Relaxed surfaces of AgPd2Re2 (P-3m1)

Miller indices refer to the conventional cell with roughly a = 2.8 Å, c = 11.2 Å. A slab's termination, or an adsorbate's site, needn't be the most stable one. Unless it was free, the lattice is the bulk crystal's, which may come from another functional.

A (0001) slab (1 Ag, 2 Pd and 2 Re atoms), relaxed in r2SCAN with the first atom held:
5
Lattice="2.7902 0 0 -1.3951 2.4164 0 0 0 23.3967" pbc="T T F"
Re 1.395 0.805 11.848
Ag 0 0 7.279
Pd 0 1.611 9.633
Re 0 1.611 13.916
Pd 1.395 0.805 16.119

A (01-11) slab (6 Ag, 12 Pd and 12 Re atoms), relaxed in r2SCAN:
30
Lattice="2.7902 0 0 -1.3951 11.4999 0 0 0 27.5539" pbc="T T F"
Re 1.394 6.645 7.451
Pd -0.001 8.951 7.562
Ag 1.395 11.469 7.688
Pd 1.395 2.542 8.157
Re -0.001 4.799 8.579
Re 0 7.151 9.655
Pd 1.395 9.53 9.919
Ag 1.395 0.499 10.123
Pd 0 2.953 10.547
Re 1.395 5.326 10.88
Re 1.395 7.725 11.989
Pd 0 10.046 12.278
Ag 0 1.003 12.573
Pd 1.395 3.487 12.915
Re 0 5.847 13.212
Re 0 8.192 14.342
Pd 1.395 10.552 14.639
Ag 1.395 1.535 14.98
Pd 0 3.992 15.276
Re 1.395 6.314 15.565
Re 1.396 8.712 16.674
Pd 0 11.086 17.007
Ag 0 2.039 17.431
Pd 1.396 4.508 17.635
Re 0 6.887 17.899
Re 0.001 9.239 18.975
Pd -1.395 11.497 19.397
Ag 1.396 2.57 19.866
Pd 0.001 5.088 19.992
Re 1.396 7.394 20.103

A (10-11) slab (6 Ag, 12 Pd and 12 Re atoms), relaxed in r2SCAN:
30
Lattice="2.7902 0 0 1.3951 11.4999 0 0 0 28.4875" pbc="T T F"
Pd 1.395 2.297 7.318
Ag 2.79 11.028 8.209
Re 1.394 6.251 8.337
Re 2.79 4.107 8.614
Pd 2.79 8.345 9.26
Pd 2.79 1.583 9.611
Re 2.79 5.816 10.553
Ag 1.395 10.448 10.617
Re 1.395 3.636 10.911
Pd 1.395 7.85 11.745
Pd 1.395 1.103 11.985
Re 1.395 5.335 12.91
Ag 2.79 9.974 13.037
Re 2.79 3.123 13.24
Pd 2.79 7.342 14.132
Pd 2.79 0.604 14.355
Re 2.791 4.823 15.247
Ag 1.395 9.471 15.45
Re 1.395 2.611 15.578
Pd 1.395 6.843 16.502
Pd 1.395 0.096 16.743
Re 1.396 4.31 17.577
Re 2.791 2.13 17.935
Ag 2.79 8.998 17.871
Pd 2.79 6.363 18.876
Pd 1.395 11.101 19.227
Re 2.79 3.839 19.874
Re 1.396 1.695 20.15
Ag 1.395 8.418 20.278
Pd 1.395 5.649 21.169
